Relaxed structures from a DFT study of these cases:
- solid Ga2(C12H18N2O2)(Me)4 (C12H18N2O2 has SMILES CC([O-])=CC(C)=NCCN=C(C)C=C(C)[O-]); molecular crystal, 1 formula unit per primitive cell, hypothetical packing copied from the Al analogue
- gaseous Ga2(C12H18N2O2)(Me)4 (C12H18N2O2 has SMILES CC([O-])=CC(C)=NCCN=C(C)C=C(C)[O-]); 1 formula unit per primitive cell, hypothetical packing copied from the Al analogue

They can include metastable forms, forms that only their symmetry keeps from distorting, and reference structures, such as a clean host or a free molecule. Many lattices were held, and may come from another functional.

The crystal (GaC8H15NO), relaxed in rev-vdW-DF2 with the lattice free:
{"group": "P-1", "cell": {"a": 5.811, "b": 8.402, "c": 10.819, "alpha": 67.44, "beta": 85.3, "gamma": 71.52}, "sites": [["C", "2i", 0.0126, 0.6989, 0.6428], ["C", "2i", 0.0683, 0.4515, 0.3227], ["C", "2i", 0.1975, 0.1667, 0.0281], ["C", "2i", 0.21, 0.7227, 0.5452], ["C", "2i", 0.25, 0.4961, 0.2313], ["C", "2i", 0.3019, 0.6688, 0.2123], ["C", "2i", 0.3731, 0.0393, 0.6965], ["C", "2i", 0.4439, 0.5547, 0.9278], ["Ga", "2i", 0.3409, 0.151, 0.1938], ["H", "2i", 0.0199, 0.452, 0.6301], ["H", "2i", 0.0821, 0.0774, 0.055], ["H", "2i", 0.0825, 0.3064, 0.9728], ["H", "2i", 0.14, 0.8513, 0.4586], ["H", "2i", 0.1641, 0.7493, 0.2588], ["H", "2i", 0.2098, 0.9955, 0.7233], ["H", "2i", 0.2784, 0.6096, 0.5107], ["H", "2i", 0.3009, 0.6794, 0.9253], ["H", "2i", 0.3054, 0.7532, 0.1058], ["H", "2i", 0.3336, 0.1256, 0.9602], ["H", "2i", 0.3391, 0.1679, 0.7103], ["H", "2i", 0.3528, 0.4763, 0.8991], ["H", "2i", 0.3613, 0.7354, 0.5921], ["H", "2i", 0.4007, 0.0643, 0.5894], ["H", "2i", 0.4816, 0.637, 0.2588], ["N", "2i", 0.3743, 0.3923, 0.1668], ["O", "2i", 0.0687, 0.1725, 0.3107]]}

A free molecule (16 C, 2 Ga, 30 H, 2 N and 2 O atoms), relaxed in rev-vdW-DF2:
52
pbc="F F F"
H 0.01 3.16 -3.722
H -0.01 -3.16 3.722
H -3.159 3.567 -4.928
H -1.608 4.443 -4.728
H -3.004 4.784 -3.655
H 3.159 -3.567 4.928
H 1.608 -4.443 4.728
H 3.004 -4.784 3.655
H 1.531 0.338 -2.981
H 1.895 1.279 -1.523
H 1.813 2.088 -3.108
H -1.531 -0.338 2.981
H -1.895 -1.279 1.523
H -1.813 -2.088 3.108
H 0.66 -0.688 -1.21
H -0.947 -1.062 -0.582
H -0.66 0.688 1.21
H 0.947 1.062 0.582
H -4.809 -0.334 -1.78
H -3.705 -1.301 -0.784
H -3.325 -1.004 -2.502
H -3.987 2.682 0.516
H -2.225 2.909 0.642
H -3.015 1.518 1.439
H 4.809 0.334 1.78
H 3.705 1.301 0.784
H 3.325 1.004 2.502
H 3.987 -2.682 -0.516
H 2.225 -2.909 -0.642
H 3.015 -1.518 -1.439
O -3.013 2.371 -2.582
O 3.013 -2.371 2.582
C -0.685 2.598 -3.099
C 0.685 -2.598 3.099
C -2.034 2.927 -3.227
C 2.034 -2.927 3.227
C -0.119 1.562 -2.307
C 0.119 -1.562 2.307
N -0.831 0.817 -1.476
N 0.831 -0.817 1.476
C -2.457 3.997 -4.197
C 2.457 -3.997 4.197
C 1.361 1.308 -2.485
C -1.361 -1.308 2.485
C -0.211 -0.249 -0.701
C 0.211 0.249 0.701
C -3.747 -0.554 -1.592
C -3.02 2.155 0.541
C 3.747 0.554 1.592
C 3.02 -2.155 -0.541
Ga -2.793 1.106 -1.12
Ga 2.793 -1.106 1.12

A free molecule (16 C, 2 Ga, 30 H, 2 N and 2 O atoms), relaxed in rev-vdW-DF2:
52
pbc="F F F"
H 0.393 -1.971 2.785
H -0.674 2.64 2.091
H 3.706 -2.159 3.604
H 2.122 -1.644 4.274
H 3.322 -0.436 3.711
H -3.712 1.365 3.059
H -2.565 2.698 3.408
H -4.055 2.989 2.451
H -1.609 -2.47 0.026
H -1.744 -0.788 0.573
H -1.527 -2.091 1.765
H 1.68 0.94 0.533
H 1.634 2.411 -0.456
H 1.351 2.511 1.3
H -0.892 -1.413 -1.673
H 0.655 -1.447 -2.547
H -0.341 0.7 -2.899
H 1.097 0.926 -1.879
H 4.181 -3.855 -0.788
H 2.734 -3.959 -1.817
H 2.578 -4.119 -0.048
H 4.75 -0.447 -1.922
H 3.576 0.753 -1.335
H 3.23 -0.207 -2.802
H -4.496 -0.159 -2.494
H -2.89 -0.603 -3.1
H -3.414 -1.139 -1.478
H -4.005 3.437 -2.26
H -2.492 3.915 -1.443
H -2.45 3.283 -3.109
O 3.205 -1.184 1.189
O -3.3 1.41 0.458
C 0.986 -1.738 1.902
C -1.168 2.169 1.241
C 2.336 -1.46 2.116
C -2.537 1.939 1.369
C 0.266 -1.605 0.68
C -0.316 1.724 0.19
N 0.871 -1.356 -0.472
N -0.791 1.166 -0.914
C 2.886 -1.429 3.516
C -3.242 2.275 2.655
C -1.236 -1.744 0.767
C 1.169 1.905 0.404
C 0.132 -1.01 -1.678
C 0.074 0.52 -1.891
C 3.114 -3.591 -0.851
C 3.677 -0.241 -1.796
C -3.447 -0.307 -2.197
C -2.943 3.182 -2.129
Ga 2.858 -1.643 -0.678
Ga -2.737 1.357 -1.412
